Relaxed crystal structures

HfFe4Si3 (R-3m), relaxed in PBE:
{"group": "R-3m", "cell": {"a": 4.031, "c": 19.988}, "sites": [["Hf", "3a", 0, 0, 0], ["Fe", "6c", 0, 0, 0.1299], ["Si", "6c", 0, 0, 0.2479], ["Fe", "6c", 0, 0, 0.3824], ["Si", "3b", 0, 0, 0.5]]}

FeRuSi2 (Fm-3m), relaxed in PBE:
{"group": "Fm-3m", "cell": {"a": 5.724}, "sites": [["Fe", "4a", 0, 0, 0], ["Ru", "4b", 0.5, 0.5, 0.5], ["Si", "8c", 0.25, 0.25, 0.25]]}
